Relaxed surfaces of Nb4Hf4Ba6O19 (I4/mmm)

Miller indices refer to the conventional cell with roughly a = 4.2 Å, c = 54.9 Å. A slab's termination, or an adsorbate's site, needn't be the most stable one. Unless it was free, the lattice is the bulk crystal's, which may come from another functional.

A (001) slab with Ba4Hf2Nb4O13 beyond the crystal's formula (Ba10Hf6Nb8O32), relaxed in r2SCAN:
56
Lattice="4.1809 0 0 0 4.1809 0 0 0 59.8654" pbc="T T F"
O 2.09 2.09 7.919
Ba 0 0 8.04
O 2.09 0 9.975
O 0 2.09 9.975
Hf 2.09 2.09 9.952
Ba 0 0 12.092
O 2.09 2.09 12.076
O 2.09 0 14.087
O 0 2.09 14.087
Nb 2.09 2.09 14.174
O 0 0 16.199
Nb 2.09 0 16.202
Nb 0 2.09 16.202
Nb 2.09 2.09 18.223
O 2.09 0 18.313
O 0 2.09 18.313
Ba 0 0 20.336
O 2.09 2.09 20.325
O 2.09 0 22.406
O 0 2.09 22.406
Hf 2.09 2.09 22.406
Ba 0 0 24.476
O 2.09 2.09 24.491
O 2.09 0 26.578
O 0 2.09 26.578
Hf 2.09 2.09 26.603
Ba 0 0 28.539
O 2.09 2.09 28.677
O 0 0 31.189
Ba 2.09 2.09 31.327
Hf 0 0 33.262
O 2.09 0 33.287
O 0 2.09 33.287
O 0 0 35.374
Ba 2.09 2.09 35.389
Hf 0 0 37.46
O 2.09 0 37.459
O 0 2.09 37.459
O 0 0 39.541
Ba 2.09 2.09 39.53
Nb 0 0 41.643
O 2.09 0 41.553
O 0 2.09 41.553
Nb 2.09 0 43.664
Nb 0 2.09 43.664
O 2.09 2.09 43.666
Nb 0 0 45.691
O 2.09 0 45.778
O 0 2.09 45.778
O 0 0 47.789
Ba 2.09 2.09 47.773
Hf 0 0 49.913
O 2.09 0 49.89
O 0 2.09 49.89
Ba 2.09 2.09 51.826
O 0 0 51.947

A (001) slab with Ba6Hf4O14 beyond the crystal's formula (Ba12Hf8Nb4O33), relaxed in r2SCAN:
57
Lattice="4.1809 0 0 0 4.1809 0 0 0 62.4935" pbc="T T F"
O 0 0 7.89
Ba 2.09 2.09 8.01
Hf 0 0 9.925
O 2.09 0 9.949
O 0 2.09 9.949
O 0 0 12.057
Ba 2.09 2.09 12.065
O 2.09 0 14.144
O 0 2.09 14.144
Hf 0 0 14.164
Ba 2.09 2.09 16.112
O 0 0 16.245
O 2.09 2.09 18.764
Ba 0 0 18.9
Hf 2.09 2.09 20.839
O 2.09 0 20.863
O 0 2.09 20.863
Ba 0 0 22.967
O 2.09 2.09 22.952
O 2.09 0 25.039
O 0 2.09 25.039
Hf 2.09 2.09 25.039
Ba 0 0 27.111
O 2.09 2.09 27.121
O 2.09 0 29.134
O 0 2.09 29.134
Nb 2.09 2.09 29.223
O 0 0 31.247
Nb 2.09 0 31.247
Nb 0 2.09 31.247
Nb 2.09 2.09 33.27
O 2.09 0 33.359
O 0 2.09 33.359
Ba 0 0 35.383
O 2.09 2.09 35.373
O 2.09 0 37.455
O 0 2.09 37.455
Hf 2.09 2.09 37.455
Ba 0 0 39.526
O 2.09 2.09 39.541
O 2.09 0 41.631
O 0 2.09 41.631
Hf 2.09 2.09 41.654
Ba 0 0 43.594
O 2.09 2.09 43.729
O 0 0 46.248
Ba 2.09 2.09 46.381
Hf 0 0 48.33
O 2.09 0 48.349
O 0 2.09 48.349
O 0 0 50.436
Ba 2.09 2.09 50.429
O 2.09 0 52.544
O 0 2.09 52.544
Hf 0 0 52.568
Ba 2.09 2.09 54.483
O 0 0 54.603
